Relaxed structures from a DFT study of interstitial H in amorphous In-Ga-Zn oxide (In:Ga:Zn = 1:4:1)

They can include metastable forms and reference structures, such as a clean host or a free molecule. Learned potentials proposed many of the starting structures, and made any amorphous part.

A periodic cell (Ga48HIn12O102Zn12, charge -1), relaxed in r2SCAN:
175
Lattice="12.821 0 0 0 12.821 0 0 0 12.821" pbc="T T T"
O 6.01 4.969 0.128
Ga 4.387 1.332 0.347
O 10.871 1.475 0.252
O 12.139 11.331 0.322
O 8.76 3.779 0.545
O 10.394 8.889 0.493
In 3.687 11.2 0.516
O 6.162 1.948 0.628
O 1.369 4.877 0.605
O 0.227 7.789 0.604
Ga 12.698 1.545 0.694
In 4.578 6.455 0.735
O 10.69 6.142 0.814
O 2.769 7.432 0.803
Zn 7.92 7.548 0.887
Ga 6.923 3.626 0.961
O 7.755 9.483 1.143
Ga 9.421 10.419 1.118
O 3.363 2.781 1.269
O 1.831 10.379 1.322
Ga 7.228 0.626 1.458
Ga 11.451 7.752 1.628
O 0.799 0.278 1.666
Ga 9.542 5.044 1.725
O 3.913 0.149 1.762
O 6.038 7.561 1.78
Ga 1.444 8.629 1.836
Zn 10.084 2.157 1.978
Ga 0.243 11.254 1.961
O 12.775 2.899 2.056
O 4.579 10.167 2.148
Ga 6.234 9.382 2.211
Ga 0.567 4.668 2.269
O 8.295 1.719 2.431
O 8.319 6.243 2.417
O 12.452 9.382 2.468
Zn 2.406 1.063 2.554
O 6.704 12.217 2.66
O 6.649 3.895 2.771
O 4.293 5.563 2.789
O 12.48 6.178 2.821
O 10.313 3.91 2.903
Zn 3.585 3.704 3.028
Zn 6.318 5.811 2.976
O 9.712 10.846 3.016
O 11.048 1.017 3.197
O 10.426 8.055 3.261
Ga 12.544 1.944 3.646
O 1.791 4.382 3.591
O 1.804 8.041 3.581
Zn 5.196 0.498 3.677
Ga 7.996 11.37 3.744
Ga 7.562 2.667 3.841
O 12.323 11.518 3.758
Ga 11.203 9.697 3.936
O 6.992 9.817 3.871
Ga 3.864 10.375 3.871
O 3.722 1.943 3.986
O 1.245 1.094 4.244
In 3.357 6.831 4.177
O 2.104 10.893 4.217
In 8.802 7.096 4.283
Ga 10.632 12.408 4.3
Ga 12.03 6.84 4.449
O 4.396 8.678 4.494
O 6.628 6.618 4.7
O 6.45 1.593 4.769
Ga 10.376 4.103 4.766
O 4.62 11.802 4.777
O 8.83 12.603 4.82
O 12.069 3.111 5.022
O 10.458 5.982 4.961
O 8.632 3.489 5.066
Ga 0.819 12.215 5.059
O 12.17 8.492 5.203
In 1.24 9.33 5.277
Zn 1.1 4.372 5.384
In 6.28 8.718 5.53
Ga 2.848 1.587 5.598
O 10.529 10.542 5.562
O 11.724 0.287 5.78
O 8.359 8.396 5.788
O 2.708 5.806 5.885
O 0.071 6.013 6.124
Zn 5.783 2.463 6.349
Ga 6.187 5.792 6.324
O 1.998 0.135 6.438
O 5.101 4.316 6.384
O 2.257 3.154 6.458
O 0.422 10.956 6.457
Ga 11.524 2.022 6.62
Ga 4.9 12.042 6.575
O 4.397 1.098 6.725
O 10.516 4.178 6.727
O 2.45 8.369 6.69
In 8.359 0.381 6.819
O 7.817 5.324 6.927
O 5.153 9.97 6.937
O 6.71 12.038 6.895
O 9.748 1.852 7.003
O 5.392 7.306 7.031
In 9.852 9.024 7.042
Ga 11.402 11.523 7.036
Ga 8.76 3.503 7.066
Ga 3.442 4.506 7.19
Ga 11.313 5.743 7.189
Ga 1.521 6.822 7.236
Ga 4.091 8.526 7.531
O 7.267 2.398 7.638
O 10.059 6.98 7.816
O 12.61 2.621 7.918
O 9.718 11.985 7.877
Ga 1.292 12.335 8.015
O 11.324 9.955 8.225
O 12.326 12.644 8.313
Zn 1.66 2.591 8.389
O 2.517 5.713 8.386
O 0.426 7.828 8.43
O 8.322 9.635 8.389
Ga 8.624 5.94 8.461
In 6.439 10.747 8.567
Zn 4.196 1.116 8.703
O 3.613 3.329 8.748
O 4.52 11.9 8.666
O 12.099 5.296 8.782
Ga 0.138 9.557 8.937
O 8.793 4.159 8.988
O 1.559 10.758 8.966
O 2.23 0.796 9.197
O 3.833 8.823 9.309
Ga 7.258 3.068 9.445
Ga 12.03 3.63 9.524
Ga 9.275 11.259 9.547
O 7.661 6.866 9.705
O 7.574 12.034 9.748
Ga 11.557 0.472 9.831
O 5.602 1.88 9.832
Zn 12.429 6.814 9.893
O 11.021 2.182 10.045
O 1.028 3.578 10.041
Ga 8.082 8.631 9.961
Ga 2.065 5.088 10.068
In 3.327 10.857 10.06
O 6.12 4.422 10.196
O 6.44 9.416 10.254
Ga 4.506 3.38 10.41
O 9.379 9.706 10.744
O 10.345 12.246 10.704
Ga 4.918 8.576 10.809
O 12.559 9.811 10.829
O 7.989 2.157 10.88
O 1.246 6.489 10.918
O 10.947 7.4 10.913
O 0.126 0.183 11.004
In 6.65 0.487 11.069
Ga 1.869 0.965 11.075
O 10.833 4.507 11.208
Ga 6.721 5.832 11.291
O 3.338 4.597 11.386
O 3.502 2.018 11.559
In 9.785 2.779 11.634
O 5.307 7.026 11.607
Ga 10.951 9.121 11.563
Ga 0.447 11.32 11.717
O 2.272 11.928 11.676
O 3.991 9.833 11.76
Ga 10.139 6.053 11.855
O 8.309 6.436 12.165
O 5.025 12.612 12.202
O 1.097 2.174 12.327
Ga 2.404 3.462 12.639
O 7.974 0.031 12.703
Ga 1.389 6.591 12.707
Zn 10.411 12.274 12.68
H 8.22 11.905 12.76

A periodic cell (Ga48HIn12O102Zn12, charge -1), relaxed in HSE06:
175
Lattice="12.821 0 0 0 12.821 0 0 0 12.821" pbc="T T T"
O 5.998 4.989 0.149
O 10.87 1.493 0.249
Ga 4.387 1.325 0.34
O 12.152 11.339 0.307
O 10.404 8.903 0.484
In 3.687 11.198 0.503
O 8.74 3.794 0.553
O 1.378 4.865 0.612
O 0.239 7.77 0.616
Ga 12.695 1.555 0.69
O 6.149 1.963 0.653
In 4.583 6.476 0.749
O 10.665 6.163 0.83
O 2.775 7.424 0.785
Zn 7.912 7.547 0.902
Ga 6.91 3.64 0.973
Ga 9.42 10.423 1.114
O 7.758 9.483 1.159
O 3.368 2.78 1.263
O 1.838 10.379 1.321
Ga 7.224 0.648 1.468
Ga 11.453 7.764 1.617
O 3.88 0.137 1.72
O 0.778 0.286 1.669
Ga 9.529 5.048 1.731
O 6.032 7.572 1.792
Ga 1.449 8.63 1.829
Ga 0.246 11.255 1.944
Zn 10.085 2.158 1.989
O 12.752 2.896 2.055
O 4.587 10.182 2.147
Ga 6.236 9.389 2.216
Ga 0.568 4.653 2.271
O 8.288 1.739 2.441
O 8.322 6.255 2.438
O 12.455 9.385 2.45
Zn 2.404 1.049 2.553
O 6.71 12.246 2.678
O 6.647 3.912 2.779
O 4.283 5.583 2.805
O 12.499 6.161 2.83
O 10.298 3.917 2.907
Zn 3.58 3.703 3.019
Zn 6.313 5.824 2.994
O 9.713 10.841 3.017
O 11.045 1.001 3.197
O 10.457 8.042 3.274
Ga 12.539 1.932 3.64
O 1.779 4.33 3.588
O 1.836 8.059 3.567
Zn 5.217 0.507 3.727
Ga 7.999 11.367 3.735
Ga 7.562 2.69 3.847
O 12.331 11.506 3.751
Ga 11.229 9.694 3.934
O 6.976 9.834 3.876
Ga 3.879 10.383 3.871
O 3.718 1.922 3.986
O 1.236 1.085 4.241
In 3.369 6.853 4.188
O 2.123 10.894 4.231
In 8.816 7.095 4.289
Ga 10.634 12.391 4.293
Ga 12.019 6.848 4.431
O 4.407 8.687 4.502
O 6.643 6.623 4.715
O 6.457 1.624 4.785
Ga 10.373 4.101 4.768
O 4.628 11.798 4.796
O 8.837 12.575 4.828
O 12.044 3.089 5.015
O 10.461 5.981 4.962
O 8.631 3.5 5.072
Ga 0.821 12.21 5.054
O 12.215 8.493 5.176
In 1.264 9.333 5.273
Zn 1.114 4.391 5.382
In 6.29 8.717 5.53
Ga 2.846 1.584 5.599
O 10.543 10.52 5.559
O 11.713 0.269 5.776
O 8.367 8.412 5.763
O 2.707 5.816 5.874
O 0.069 6.015 6.131
Ga 6.188 5.798 6.332
O 1.983 0.147 6.439
Zn 5.785 2.469 6.378
O 5.098 4.33 6.395
O 0.433 10.956 6.448
O 2.263 3.156 6.454
Ga 11.514 2.007 6.599
Ga 4.91 12.044 6.589
O 4.392 1.095 6.73
O 10.51 4.178 6.723
O 2.453 8.369 6.694
In 8.379 0.366 6.81
O 7.808 5.324 6.943
O 5.178 9.969 6.941
O 6.71 12.071 6.934
O 9.741 1.849 6.992
O 5.392 7.314 7.021
In 9.834 9.033 7.044
Ga 11.408 11.508 7.028
Ga 8.759 3.504 7.07
Ga 3.44 4.509 7.187
Ga 11.306 5.743 7.181
Ga 1.516 6.826 7.237
Ga 4.099 8.535 7.524
O 7.273 2.409 7.653
O 10.05 6.983 7.795
O 12.602 2.595 7.898
O 9.714 11.963 7.873
Ga 1.283 12.331 8.008
O 11.334 9.937 8.197
O 12.319 12.631 8.311
Zn 1.662 2.579 8.373
O 2.504 5.702 8.375
O 0.435 7.819 8.45
O 8.302 9.628 8.373
Ga 8.629 5.94 8.464
In 6.442 10.753 8.574
Zn 4.197 1.104 8.712
O 3.618 3.334 8.746
O 4.513 11.883 8.664
O 12.059 5.286 8.785
Ga 0.134 9.548 8.933
O 8.793 4.162 8.985
O 1.552 10.754 8.957
O 2.226 0.79 9.191
O 3.838 8.823 9.302
Ga 7.266 3.073 9.453
Ga 12.037 3.607 9.48
Ga 9.273 11.27 9.554
O 7.678 6.866 9.712
Ga 11.561 0.48 9.824
O 5.604 1.876 9.84
O 7.57 12.017 9.773
Zn 12.426 6.79 9.903
Ga 8.074 8.634 9.944
O 1.023 3.571 10.01
In 3.314 10.843 10.045
O 11.027 2.188 10.052
Ga 2.066 5.071 10.059
O 6.126 4.412 10.224
O 6.435 9.41 10.239
Ga 4.507 3.371 10.404
O 9.386 9.7 10.711
O 10.351 12.256 10.692
Ga 4.917 8.58 10.805
O 12.55 9.813 10.819
O 8 2.154 10.879
O 1.242 6.454 10.926
O 10.947 7.394 10.925
O 0.131 0.184 10.988
In 6.66 0.49 11.073
Ga 1.873 0.958 11.071
O 10.798 4.516 11.235
Ga 6.71 5.837 11.305
O 3.33 4.571 11.372
Ga 10.944 9.119 11.549
O 3.5 2.003 11.557
In 9.783 2.79 11.635
O 5.302 7.036 11.613
O 3.999 9.85 11.743
Ga 0.442 11.322 11.696
O 2.267 11.916 11.654
Ga 10.121 6.062 11.871
O 8.293 6.446 12.172
O 5.044 12.618 12.199
O 1.101 2.168 12.322
Ga 2.408 3.45 12.639
O 7.96 0.047 12.719
Ga 1.393 6.574 12.71
Zn 10.421 12.285 12.671
H 8.223 11.932 12.781

A periodic cell (Ga48HIn12O102Zn12, charge -1), relaxed in r2SCAN:
175
Lattice="12.821 0 0 0 12.821 0 0 0 12.821" pbc="T T T"
O 8.324 12.726 0.004
O 6.053 4.969 0.125
O 10.883 1.577 0.239
Ga 4.464 1.335 0.304
O 11.779 11.368 0.321
In 3.906 11.164 0.423
O 6.284 1.9 0.535
O 0.282 7.77 0.545
O 10.544 8.918 0.516
H 5.865 10.359 0.543
Ga 12.701 1.549 0.636
O 8.78 3.77 0.586
O 1.422 4.868 0.595
In 4.555 6.387 0.697
O 2.799 7.452 0.742
O 10.667 6.191 0.857
Zn 7.709 7.319 0.887
O 1.484 10.432 0.917
Ga 6.929 3.594 0.956
O 3.574 2.883 1.186
O 7.853 9.186 1.209
Ga 7.393 0.58 1.39
O 3.796 0.14 1.607
O 0.661 0.198 1.614
Ga 11.582 7.71 1.609
Ga 9.548 5.043 1.748
Ga 1.527 8.696 1.705
O 5.912 7.554 1.775
Ga 9.451 9.689 1.779
Zn 10.058 2.201 1.95
Ga 6.049 9.479 1.897
Ga 12.804 11.228 1.905
O 12.817 2.889 2.023
Ga 0.572 4.664 2.231
O 4.152 9.998 2.194
O 8.31 1.711 2.493
O 8.283 6.175 2.463
O 12.458 9.303 2.492
Zn 2.318 0.793 2.574
O 6.527 12.403 2.638
O 9.444 11.251 2.739
O 6.587 3.852 2.758
O 4.243 5.533 2.783
O 12.499 6.226 2.797
O 10.401 3.932 2.89
Zn 3.535 3.651 2.991
Zn 6.251 5.764 2.991
O 10.137 8.461 3.133
O 11.001 1.054 3.193
O 1.831 8.098 3.478
Ga 12.505 1.972 3.61
O 1.755 4.397 3.592
Zn 5.179 0.576 3.718
O 6.793 9.908 3.681
Ga 7.779 11.486 3.671
O 12.129 11.458 3.707
Ga 7.529 2.669 3.854
Ga 3.77 10.412 3.909
O 3.654 1.879 3.959
In 3.338 6.843 4.134
Ga 11.361 9.649 4.078
O 1.973 10.955 4.138
O 1.166 1.04 4.185
In 8.749 7.167 4.249
Ga 10.489 12.424 4.202
Ga 12.191 6.697 4.526
Ga 10.36 4.162 4.742
O 6.586 6.655 4.663
O 4.239 8.726 4.653
O 6.437 1.629 4.842
O 10.461 6.076 4.77
O 4.523 11.85 4.795
O 8.738 12.551 4.845
O 12.065 3.116 5.019
O 8.615 3.548 5.032
Ga 0.706 12.219 5.051
O 12.248 8.391 5.17
In 1.31 9.324 5.25
Zn 1.093 4.295 5.398
In 6.223 8.783 5.411
O 10.486 10.451 5.547
Ga 2.863 1.541 5.615
O 11.674 0.24 5.737
O 8.282 8.477 5.736
O 2.674 5.836 5.869
O 0.062 5.958 6.171
Ga 6.176 5.836 6.299
O 1.909 0.145 6.422
Zn 5.75 2.485 6.415
O 2.294 3.14 6.441
O 5.1 4.347 6.355
O 0.34 10.906 6.367
Ga 11.54 1.971 6.586
Ga 4.884 12.031 6.592
O 10.48 4.291 6.662
O 2.401 8.4 6.744
In 8.335 0.419 6.828
O 4.37 1.091 6.766
O 7.799 5.359 6.915
O 5.169 10.002 6.917
O 6.685 12.076 6.927
O 9.761 1.896 6.951
Ga 8.757 3.544 7.033
O 5.402 7.34 6.998
Ga 11.38 11.506 7.022
In 9.768 9.045 7.055
Ga 3.452 4.523 7.167
Ga 11.307 5.774 7.269
Ga 1.522 6.838 7.276
Ga 4.102 8.548 7.469
O 7.293 2.404 7.624
O 12.652 2.645 7.833
O 10.026 7.01 7.801
O 9.695 11.961 7.804
Ga 1.293 12.368 8.041
O 11.293 9.962 8.245
O 12.323 12.661 8.316
Zn 1.725 2.565 8.369
O 2.531 5.706 8.372
O 8.303 9.646 8.432
Ga 8.591 5.957 8.462
O 0.374 7.815 8.453
In 6.416 10.77 8.596
O 3.665 3.33 8.73
O 4.474 11.868 8.655
Zn 4.276 1.055 8.785
O 12.086 5.289 8.829
O 1.541 10.73 8.864
O 8.806 4.172 8.959
Ga 0.103 9.56 8.98
O 2.228 0.789 9.209
O 3.852 8.798 9.253
Ga 7.29 3.02 9.447
Ga 12.113 3.583 9.457
Ga 9.284 11.257 9.501
O 7.654 6.899 9.709
O 7.605 12.061 9.713
Ga 11.656 0.426 9.92
O 5.695 1.836 9.878
O 1.086 3.553 10
Zn 12.432 6.801 9.958
Ga 8.065 8.665 10.024
In 3.259 10.796 10.019
O 11.153 2.169 10.094
Ga 2.126 5.057 10.053
O 6.161 4.393 10.176
O 6.415 9.443 10.29
Ga 4.561 3.331 10.395
O 10.338 12.251 10.648
Ga 4.896 8.552 10.785
O 9.376 9.744 10.777
O 8.112 2.144 10.852
O 1.284 6.452 10.888
O 10.956 7.459 10.943
O 12.603 9.848 10.888
Ga 1.913 0.904 11.111
O 0.159 0.1 11.163
In 6.911 0.434 11.231
O 10.867 4.579 11.25
Ga 6.724 5.813 11.249
O 3.395 4.589 11.367
O 3.544 1.998 11.522
In 9.849 2.856 11.621
O 5.31 6.999 11.574
Ga 10.965 9.206 11.573
O 3.843 9.729 11.702
O 2.366 11.931 11.658
Ga 10.144 6.11 11.878
Ga 0.528 11.232 12.013
O 8.304 6.382 12.143
O 5.158 12.629 12.17
O 1.174 2.161 12.343
Ga 2.487 3.447 12.626
Zn 10.224 12.451 12.599
Ga 1.44 6.569 12.669

A periodic cell (Ga48HIn12O102Zn12, charge -1), relaxed in HSE06:
175
Lattice="12.821 0 0 0 12.821 0 0 0 12.821" pbc="T T T"
O 8.319 12.75 0.015
O 10.882 1.596 0.231
O 6.037 5.001 0.152
Ga 4.468 1.347 0.298
O 11.77 11.379 0.317
In 3.974 11.178 0.401
O 10.545 8.934 0.517
H 5.888 10.366 0.537
Ga 12.7 1.557 0.627
O 6.275 1.928 0.555
O 8.758 3.79 0.592
O 1.424 4.86 0.6
O 0.278 7.745 0.554
In 4.555 6.427 0.713
O 2.79 7.452 0.724
O 10.63 6.218 0.881
Zn 7.7 7.331 0.911
O 1.446 10.425 0.91
Ga 6.915 3.619 0.968
O 3.572 2.889 1.178
O 7.853 9.198 1.233
Ga 7.383 0.608 1.392
O 3.777 0.139 1.563
O 0.643 0.203 1.61
Ga 11.575 7.715 1.609
Ga 1.505 8.695 1.696
Ga 9.527 5.048 1.757
O 5.902 7.578 1.786
Ga 9.457 9.686 1.789
Ga 6.054 9.494 1.916
Ga 12.785 11.231 1.895
Zn 10.058 2.205 1.954
O 12.796 2.889 2.017
Ga 0.569 4.656 2.229
O 4.177 10.039 2.193
O 8.306 1.726 2.498
O 8.274 6.185 2.482
O 12.446 9.292 2.487
Zn 2.313 0.773 2.563
O 6.538 12.422 2.644
O 6.585 3.868 2.769
O 4.23 5.561 2.796
O 12.505 6.213 2.806
O 9.448 11.243 2.751
O 10.384 3.938 2.891
Zn 3.527 3.653 2.982
Zn 6.239 5.776 3.008
O 10.136 8.461 3.141
O 10.999 1.044 3.189
O 1.854 8.121 3.464
Ga 12.503 1.96 3.598
O 1.742 4.36 3.585
O 6.787 9.927 3.696
O 12.129 11.444 3.702
Ga 7.784 11.492 3.665
Zn 5.192 0.579 3.75
Ga 7.528 2.685 3.856
Ga 3.779 10.416 3.911
O 3.643 1.861 3.957
In 3.338 6.866 4.143
Ga 11.365 9.64 4.08
O 1.155 1.024 4.176
O 1.989 10.952 4.16
Ga 10.492 12.415 4.196
In 8.756 7.166 4.258
Ga 12.185 6.691 4.526
Ga 10.355 4.158 4.74
O 6.595 6.662 4.676
O 4.252 8.731 4.651
O 6.436 1.654 4.845
O 10.459 6.074 4.771
O 4.532 11.845 4.811
O 8.746 12.532 4.853
O 12.049 3.099 5.006
O 8.615 3.549 5.037
Ga 0.707 12.216 5.051
O 12.275 8.386 5.15
In 1.316 9.327 5.247
Zn 1.107 4.298 5.396
In 6.23 8.781 5.412
Ga 2.869 1.533 5.617
O 10.497 10.428 5.556
O 11.667 0.222 5.732
O 8.285 8.48 5.728
O 2.668 5.843 5.857
O 0.057 5.957 6.173
Ga 6.178 5.842 6.306
O 1.896 0.157 6.426
Zn 5.756 2.487 6.433
O 2.309 3.139 6.435
O 5.102 4.358 6.363
O 0.346 10.905 6.36
Ga 11.534 1.957 6.558
Ga 4.9 12.028 6.6
O 10.478 4.287 6.656
O 2.403 8.398 6.735
In 8.357 0.406 6.825
O 4.371 1.083 6.771
O 9.76 1.89 6.941
O 7.791 5.357 6.925
O 5.191 10.002 6.919
Ga 8.757 3.54 7.034
O 5.394 7.345 6.99
Ga 11.385 11.491 7.022
O 6.691 12.101 6.96
In 9.761 9.044 7.057
Ga 3.453 4.527 7.162
Ga 11.301 5.767 7.264
Ga 1.519 6.842 7.276
Ga 4.106 8.558 7.462
O 7.302 2.404 7.633
O 12.662 2.61 7.799
O 10.023 7.006 7.783
O 9.699 11.95 7.808
Ga 1.287 12.36 8.038
O 11.302 9.944 8.23
O 12.321 12.646 8.323
Zn 1.749 2.546 8.353
O 2.523 5.699 8.359
O 8.302 9.647 8.422
Ga 8.595 5.953 8.461
O 0.38 7.802 8.471
In 6.424 10.772 8.601
O 3.676 3.338 8.724
O 4.476 11.848 8.658
Zn 4.287 1.033 8.795
O 12.046 5.264 8.832
O 1.537 10.721 8.859
O 8.804 4.17 8.95
Ga 0.1 9.548 8.987
O 2.231 0.775 9.209
O 3.849 8.799 9.245
Ga 12.137 3.544 9.393
Ga 7.297 3.023 9.451
Ga 9.286 11.259 9.506
O 7.675 6.896 9.713
O 7.605 12.038 9.737
Ga 11.664 0.426 9.925
O 5.701 1.838 9.879
O 1.091 3.544 9.959
Ga 2.127 5.044 10.039
Zn 12.418 6.768 9.966
Ga 8.068 8.663 10.007
In 3.247 10.787 10.009
O 11.172 2.175 10.099
O 6.17 4.383 10.209
O 6.416 9.426 10.262
Ga 4.562 3.325 10.387
O 10.335 12.263 10.643
O 8.129 2.143 10.846
Ga 4.897 8.554 10.771
O 9.386 9.736 10.755
O 1.273 6.417 10.892
O 12.598 9.846 10.89
O 10.953 7.454 10.958
Ga 1.92 0.889 11.113
O 0.167 0.09 11.162
In 6.936 0.44 11.23
O 3.385 4.566 11.348
O 10.821 4.602 11.29
Ga 6.709 5.821 11.267
O 3.547 1.986 11.519
In 9.854 2.87 11.616
O 5.295 7.006 11.574
Ga 10.963 9.201 11.571
O 2.372 11.917 11.647
O 3.874 9.753 11.685
Ga 10.113 6.13 11.902
Ga 0.529 11.225 12.022
O 8.278 6.41 12.153
O 5.2 12.653 12.178
O 1.178 2.157 12.333
Ga 2.487 3.442 12.62
Zn 10.221 12.473 12.592
Ga 1.436 6.554 12.667

A periodic cell (Ga48HIn12O102Zn12, charge -1), relaxed in r2SCAN:
175
Lattice="12.821 0 0 0 12.821 0 0 0 12.821" pbc="T T T"
O 6.001 4.98 0.123
O 10.841 1.48 0.268
Ga 4.388 1.329 0.362
O 10.594 9.076 0.447
O 12.294 11.154 0.415
O 8.734 3.821 0.544
H 11.797 10.302 0.491
In 3.739 11.204 0.51
O 1.337 4.874 0.602
O 0.243 7.799 0.625
Ga 12.66 1.518 0.692
O 6.122 1.977 0.668
In 4.574 6.453 0.735
O 10.618 6.219 0.788
O 2.767 7.42 0.817
Zn 7.874 7.491 0.881
Ga 6.903 3.635 0.978
Ga 9.372 10.483 1.097
O 7.81 9.427 1.157
O 3.309 2.771 1.297
Ga 7.3 0.638 1.39
O 1.943 10.349 1.419
O 0.809 0.25 1.633
Ga 11.451 7.764 1.616
Ga 9.544 5.054 1.725
O 3.897 0.156 1.779
O 6.029 7.569 1.777
Ga 1.474 8.599 1.863
Zn 10.073 2.152 1.995
O 12.801 2.875 2.059
O 4.627 10.188 2.141
Ga 0.427 11.257 2.119
Ga 6.269 9.389 2.208
Ga 0.548 4.663 2.271
O 8.283 1.762 2.444
O 8.298 6.223 2.423
Zn 2.396 1.127 2.535
O 12.5 9.405 2.511
O 6.721 12.26 2.622
O 6.605 3.908 2.785
O 4.273 5.58 2.796
O 12.447 6.183 2.801
O 10.357 3.927 2.88
Zn 3.574 3.727 3.041
Zn 6.297 5.815 2.99
O 9.71 10.904 3.014
O 11.05 1.028 3.218
O 10.371 8.124 3.177
Zn 5.19 0.515 3.617
O 1.768 4.406 3.6
O 1.77 8.001 3.615
Ga 12.539 1.96 3.662
Ga 7.982 11.424 3.732
Ga 7.532 2.676 3.844
Ga 3.844 10.4 3.837
O 12.334 11.542 3.799
Ga 11.176 9.71 3.916
O 6.995 9.857 3.869
O 3.712 1.976 3.996
O 1.243 1.1 4.24
In 3.364 6.843 4.205
O 2.068 10.91 4.196
In 8.797 7.131 4.251
Ga 10.616 12.415 4.306
Ga 12.068 6.824 4.459
O 4.373 8.71 4.481
Ga 10.368 4.132 4.746
O 6.591 6.659 4.689
O 4.583 11.836 4.742
O 6.427 1.593 4.768
O 8.818 12.638 4.827
O 10.453 6.013 4.91
O 12.066 3.131 5.031
O 8.627 3.509 5.042
Ga 0.786 12.249 5.108
O 12.127 8.492 5.188
In 1.2 9.345 5.263
Zn 1.084 4.368 5.394
In 6.265 8.752 5.516
O 10.527 10.566 5.549
Ga 2.829 1.602 5.597
O 11.723 0.305 5.803
O 8.345 8.409 5.764
O 2.697 5.814 5.903
O 0.059 6.02 6.128
Zn 5.744 2.48 6.327
Ga 6.158 5.822 6.31
O 5.08 4.339 6.394
O 1.962 0.163 6.464
O 2.234 3.162 6.473
O 0.412 10.955 6.492
Ga 4.873 12.07 6.536
Ga 11.502 2.052 6.63
O 4.365 1.114 6.732
O 10.501 4.211 6.699
O 2.424 8.39 6.676
In 8.325 0.42 6.812
O 7.801 5.357 6.877
O 5.12 10.003 6.912
O 6.677 12.071 6.872
O 9.727 1.883 7.004
Ga 8.74 3.534 7.037
O 5.37 7.34 7.017
In 9.831 9.046 7.013
Ga 11.379 11.547 7.047
Ga 3.425 4.507 7.209
Ga 11.302 5.76 7.203
Ga 1.524 6.831 7.234
Ga 4.067 8.558 7.511
O 7.238 2.427 7.605
O 10.041 7.005 7.793
O 9.687 12 7.845
O 12.581 2.635 7.94
Ga 1.273 12.351 8.045
O 11.287 9.963 8.222
O 8.272 9.662 8.339
Zn 1.632 2.599 8.412
O 2.502 5.719 8.399
Ga 8.597 5.969 8.418
O 0.407 7.829 8.417
O 12.306 12.64 8.355
In 6.395 10.798 8.55
O 4.471 11.91 8.649
Zn 4.19 1.115 8.723
O 3.584 3.324 8.766
O 12.065 5.298 8.797
O 8.769 4.196 8.942
Ga 0.119 9.564 8.892
O 1.521 10.777 9.012
O 2.193 0.802 9.234
O 3.781 8.825 9.29
Ga 7.227 3.098 9.404
Ga 9.224 11.265 9.502
Ga 11.998 3.636 9.56
O 7.603 6.872 9.655
O 7.548 12.07 9.717
Ga 11.537 0.462 9.875
O 5.59 1.869 9.861
Zn 12.441 6.812 9.896
Ga 8.001 8.637 9.891
O 11.016 2.17 10.089
O 1.002 3.596 10.061
Ga 2.062 5.086 10.082
In 3.322 10.861 10.059
O 6.078 4.436 10.166
O 6.375 9.43 10.202
Ga 4.492 3.358 10.425
O 9.293 9.691 10.697
O 10.319 12.197 10.679
O 7.99 2.226 10.814
Ga 4.875 8.567 10.782
O 12.51 9.795 10.796
O 1.25 6.502 10.924
O 10.904 7.369 10.863
O 0.077 0.158 11.094
In 6.733 0.51 11.138
Ga 1.846 0.95 11.111
O 10.816 4.49 11.223
Ga 6.685 5.83 11.264
O 3.325 4.581 11.403
Ga 10.864 9.096 11.435
O 3.475 2.003 11.588
O 5.28 7.03 11.594
In 9.749 2.766 11.67
Ga 0.449 11.273 11.655
O 2.255 11.905 11.686
Ga 10.093 6.035 11.824
O 3.967 9.821 11.754
O 8.274 6.454 12.116
O 5.045 12.612 12.219
O 1.062 2.169 12.332
Zn 9.927 12.373 12.596
O 8.116 0.252 12.674
Ga 2.374 3.448 12.65
Ga 1.384 6.588 12.715
